Relaxed structures from a DFT study of interstitial H in amorphous In-Ga-Zn oxide (In:Ga:Zn = 10:1:1)

They can include metastable forms and reference structures, such as a clean host or a free molecule. Learned potentials proposed many of the starting structures, and made any amorphous part.

A periodic cell (Ga6HIn60O105Zn6, charge -1), relaxed in HSE06:
178
Lattice="13.3438 0 0 0 13.3438 0 0 0 13.3438" pbc="T T T"
O 6.018 0.903 0.091
O 3.348 1.646 0.184
In 8.313 7.007 0.16
In 11.889 1.488 0.29
O 4.175 5.926 0.335
O 0.374 2.56 0.372
O 6.499 9.169 0.407
O 6.928 5.469 0.471
O 9.296 8.947 0.506
Ga 11.155 9.282 0.498
In 3.393 3.896 0.581
O 4.1 11.799 0.719
O 8.077 12.162 0.653
O 1.239 10.718 0.834
O 11.478 11.1 0.89
In 6.682 2.964 1.016
O 12.838 5.122 1.121
O 10.684 2.903 1.207
Ga 1.767 8.982 1.278
In 5.23 10.265 1.607
In 4.676 0.223 1.701
In 11.104 6.033 1.727
O 3.554 9.029 1.701
In 9.922 12.47 1.693
O 11.7 8.086 1.755
Zn 0.214 3.562 1.978
In 5.35 5.888 1.99
O 5.104 3.791 2.136
In 13.21 11.75 2.079
O 11.926 0.153 2.159
O 9.043 6.841 2.241
O 2.147 4.151 2.307
O 6.197 1.317 2.725
O 7.869 3.537 2.83
In 9.248 8.798 2.825
In 9.684 2.501 2.919
O 1.342 8.111 2.893
O 9.424 10.832 2.941
O 5.767 11.903 2.918
O 9.068 0.48 3.034
O 3.195 0.938 3.032
O 10.459 4.739 3.3
In 1.657 5.958 3.376
O 3.767 6.406 3.35
O 6.648 6.328 3.482
O 12.635 10.377 3.541
O 0.184 2.753 3.727
In 12.73 8.26 3.75
O 5.446 9.098 3.696
O 12.98 6.102 3.84
In 3.293 8.706 3.764
O 0.659 12.748 3.824
In 7.293 13.166 3.816
In 2.404 2.762 3.903
In 8.504 5.392 3.856
In 6.069 2.933 4.038
In 12.384 0.81 4.254
O 10.74 8.488 4.341
O 3.114 10.759 4.284
Zn 10.647 10.774 4.405
O 10.938 2.317 4.548
In 12.078 4.186 4.522
Ga 6.468 7.808 4.529
In 2.677 12.91 4.481
O 8.088 8.61 4.694
O 4.243 3.488 4.845
In 5.247 10.936 4.774
O 1.968 4.841 5.267
O 11.561 12.298 5.266
O 7.262 4.168 5.417
In 3.983 5.733 5.375
O 2.86 7.558 5.413
In 0.095 11.177 5.376
O 6.897 1.274 5.458
O 7.077 11.787 5.534
O 2.32 1.611 5.674
O 9.205 6.193 5.688
Ga 9.583 8.084 5.744
O 0.237 9.045 5.733
O 4.383 12.675 5.737
O 5.732 7.001 6.015
O 9.786 10.257 6.148
In 8.44 2.548 6.307
O 1.656 12.261 6.328
O 12.679 1.207 6.371
O 12.229 4.661 6.496
O 4.761 9.978 6.601
In 3.557 2.92 6.811
Zn 0.752 5.255 6.762
In 5.997 13.242 6.915
In 1.906 8.316 6.981
In 6.798 5.391 7.102
In 1.101 0.797 7.244
O 4.551 4.768 7.2
In 8.016 10.592 7.185
In 3.346 11.365 7.226
In 10.802 11.836 7.246
H 6.01 2.401 7.261
O 10.562 7.759 7.276
In 10.994 1.816 7.409
In 10.529 5.609 7.395
In 12.306 8.719 7.471
O 12.612 10.874 7.455
O 5.278 1.872 7.617
O 0.354 7.104 7.657
In 5.395 8.438 7.816
O 7.472 8.768 7.937
O 9.885 0.153 8.006
O 7.31 3.351 8.124
O 3.439 7.696 8.296
O 2.023 10.032 8.251
O 7.043 12.083 8.314
O 2.481 1.983 8.374
O 10.099 3.51 8.37
O 8.569 5.771 8.391
O 1.884 4.999 8.478
O 4.411 12.598 8.507
O 6.043 6.568 8.739
O 9.591 10.899 8.784
In 3.962 5.839 9.038
O 12.307 1.854 9.129
O 1.208 12.927 9.052
O 11.641 5.665 9.187
In 0.33 10.966 9.332
Ga 8.518 4.193 9.421
Zn 8.757 12.62 9.44
In 7.898 7.423 9.534
In 5.755 2.887 9.581
In 0.316 6.11 9.57
O 12.47 9.126 9.562
O 4.955 9.601 9.627
In 3.125 0.279 9.834
In 2.083 3.391 9.965
In 11.562 3.637 9.961
O 4.061 4.006 9.99
In 2.968 9.082 10.006
In 5.753 11.735 10.092
In 10.518 9.721 10.267
O 12.147 12.086 10.293
In 13.199 0.58 10.44
O 0.243 4.133 10.469
O 1.71 7.413 10.534
O 9.658 7.873 10.489
O 4.84 1.335 10.57
O 7.002 4.184 10.589
O 7.513 13.231 10.747
O 9.712 4.532 10.822
O 1.757 1.519 10.974
Zn 10.752 6.359 10.989
O 4.474 6.677 11.036
O 1.402 10.254 11.054
O 3.818 12.119 11.125
O 6.798 10.398 11.286
O 12.64 6.473 11.561
O 7.159 7.234 11.616
In 0.162 8.462 11.615
O 9.694 11.03 11.65
In 5.624 8.728 11.688
In 5.869 5.364 11.95
O 11.631 3.053 12.013
O 3.631 9.096 12.121
O 11.833 9.483 12.17
Ga 4.787 1.677 12.336
In 11.488 11.928 12.256
O 2.095 4.703 12.424
In 2.808 6.766 12.352
O 13.17 0.092 12.533
In 13.314 4.543 12.545
In 8.049 0.413 12.648
In 2.822 11.026 12.593
O 5.185 3.462 12.716
In 9.789 3.772 12.805
Zn 1.548 1.308 12.913
In 8.084 10.447 12.874
O 10.289 0.188 13.074
O 8.222 2.471 13.086
O 10.049 5.838 13.193
O 1.293 7.856 13.297

A periodic cell (Ga6In60O105Zn6), relaxed in r2SCAN:
177
Lattice="13.3438 0 0 0 13.3438 0 0 0 13.3438" pbc="T T T"
O 6.014 0.921 0.203
O 3.312 1.62 0.23
In 8.285 7.008 0.166
In 11.909 1.491 0.311
O 4.176 5.92 0.348
O 0.397 2.582 0.37
O 6.492 9.143 0.386
O 6.927 5.443 0.537
O 9.308 8.957 0.497
Ga 11.168 9.289 0.492
In 3.37 3.87 0.622
O 8.085 12.113 0.695
O 1.232 10.687 0.828
O 4.116 11.791 0.77
O 11.48 11.108 0.885
In 6.673 2.992 1.098
O 12.842 5.134 1.124
O 10.716 2.917 1.262
Ga 1.783 8.959 1.291
In 5.238 10.241 1.638
In 11.091 6.035 1.697
O 3.57 8.975 1.706
In 9.946 12.464 1.713
In 4.735 0.2 1.795
O 11.7 8.095 1.755
Zn 0.25 3.579 1.98
In 5.36 5.861 2.041
O 11.966 0.176 2.143
In 13.245 11.749 2.072
O 5.091 3.769 2.218
O 9.065 6.824 2.237
O 2.152 4.183 2.349
In 9.259 8.801 2.832
O 6.273 1.292 2.85
O 7.913 3.547 2.905
O 1.348 8.131 2.921
O 5.854 11.885 2.937
In 9.74 2.522 3.009
O 9.396 10.849 2.976
O 9.162 0.499 3.072
O 3.238 0.974 3.052
O 10.505 4.737 3.329
In 1.701 6.003 3.441
O 3.819 6.423 3.391
O 12.609 10.4 3.54
O 6.675 6.267 3.568
O 0.193 2.743 3.716
O 5.481 9.074 3.69
In 12.736 8.293 3.763
In 3.325 8.7 3.801
O 0.724 12.735 3.797
In 8.549 5.382 3.918
O 13.008 6.139 3.903
In 7.404 13.131 3.888
In 2.495 2.81 3.963
In 12.45 0.828 4.185
In 6.229 2.895 4.193
O 3.189 10.768 4.241
O 10.741 8.495 4.371
Zn 10.656 10.788 4.41
In 12.177 4.25 4.503
In 2.748 12.908 4.48
Ga 6.492 7.794 4.556
O 10.961 2.369 4.741
O 8.09 8.652 4.715
In 5.318 10.933 4.788
O 4.378 3.516 4.905
O 11.548 12.381 5.149
O 2 4.77 5.252
In 4.021 5.7 5.426
O 2.765 7.475 5.396
In 0.078 11.25 5.383
O 7.112 1.246 5.545
O 7.487 4.06 5.593
O 7.127 11.789 5.594
O 2.499 1.586 5.684
O 9.209 6.255 5.717
O 0.234 9.108 5.746
Ga 9.57 8.155 5.789
O 4.455 12.659 5.764
O 5.753 6.994 6.049
O 9.856 10.323 6.184
O 12.933 1.084 6.261
O 1.718 12.228 6.313
O 4.744 9.897 6.549
O 12.34 4.434 6.56
In 8.399 2.359 6.775
Zn 0.842 5.163 6.803
In 3.837 2.781 6.866
In 11.443 2.208 7.027
In 1.857 8.257 7.003
In 6.002 13.277 7.038
In 6.833 5.376 7.14
In 10.737 12.181 7.134
O 9.845 0.745 7.201
In 1.303 0.775 7.242
In 8.059 10.657 7.205
In 3.37 11.298 7.216
O 4.636 4.759 7.268
O 10.528 7.794 7.335
In 10.491 5.614 7.36
In 12.251 8.835 7.405
O 12.514 11.042 7.429
O 0.241 7.068 7.608
O 9.988 3.523 7.699
O 5.361 1.76 7.771
In 5.416 8.437 7.829
O 7.518 8.812 7.942
O 1.975 10.012 8.24
O 3.436 7.693 8.29
O 2.54 2.024 8.424
O 7.398 3.321 8.354
O 7.028 12.033 8.421
O 1.895 5.047 8.513
O 8.568 5.802 8.486
O 4.353 12.522 8.555
O 6.064 6.602 8.78
O 9.683 11.144 8.751
O 12.237 1.867 9.045
In 3.982 5.847 9.069
O 1.213 12.958 9.063
O 11.55 5.57 9.182
In 0.314 11.02 9.288
In 0.259 6.123 9.542
O 12.486 9.156 9.506
In 5.712 2.809 9.565
Ga 8.318 4.332 9.607
In 7.893 7.509 9.575
O 4.92 9.602 9.636
In 3.13 0.306 9.866
In 11.535 3.577 9.943
In 2.102 3.436 10.02
In 2.925 9.092 10.01
Zn 8.587 12.109 9.986
O 4.082 4.036 10.079
In 5.656 11.686 10.136
In 10.576 9.757 10.2
O 12.116 12.143 10.272
In 13.191 0.633 10.418
O 0.205 4.133 10.449
O 1.677 7.417 10.531
O 9.688 7.92 10.507
O 4.821 1.304 10.664
O 6.864 4.192 10.716
O 9.712 4.338 10.757
O 7.36 13.156 10.918
O 1.721 1.549 10.996
Zn 10.733 6.37 11.007
O 4.46 6.742 11.059
O 1.358 10.284 11.051
O 6.902 10.288 11.172
O 3.783 12.12 11.18
O 12.61 6.497 11.531
O 9.636 11.1 11.535
O 7.165 7.199 11.642
In 0.155 8.497 11.613
In 5.596 8.692 11.687
O 11.633 3.018 12.021
In 5.767 5.362 12.038
O 3.596 9.108 12.14
O 11.798 9.538 12.136
In 11.495 11.95 12.247
Ga 4.771 1.656 12.416
O 2.096 4.696 12.405
In 2.781 6.779 12.371
O 13.177 0.092 12.538
In 13.313 4.535 12.535
In 2.795 11.039 12.64
In 8.008 0.427 12.765
O 5.157 3.439 12.805
In 9.794 3.734 12.837
Zn 1.545 1.272 12.932
In 8.063 10.423 12.872
O 10.276 0.191 13.093
O 10.039 5.83 13.106
O 8.209 2.481 13.154
O 1.242 7.841 13.319
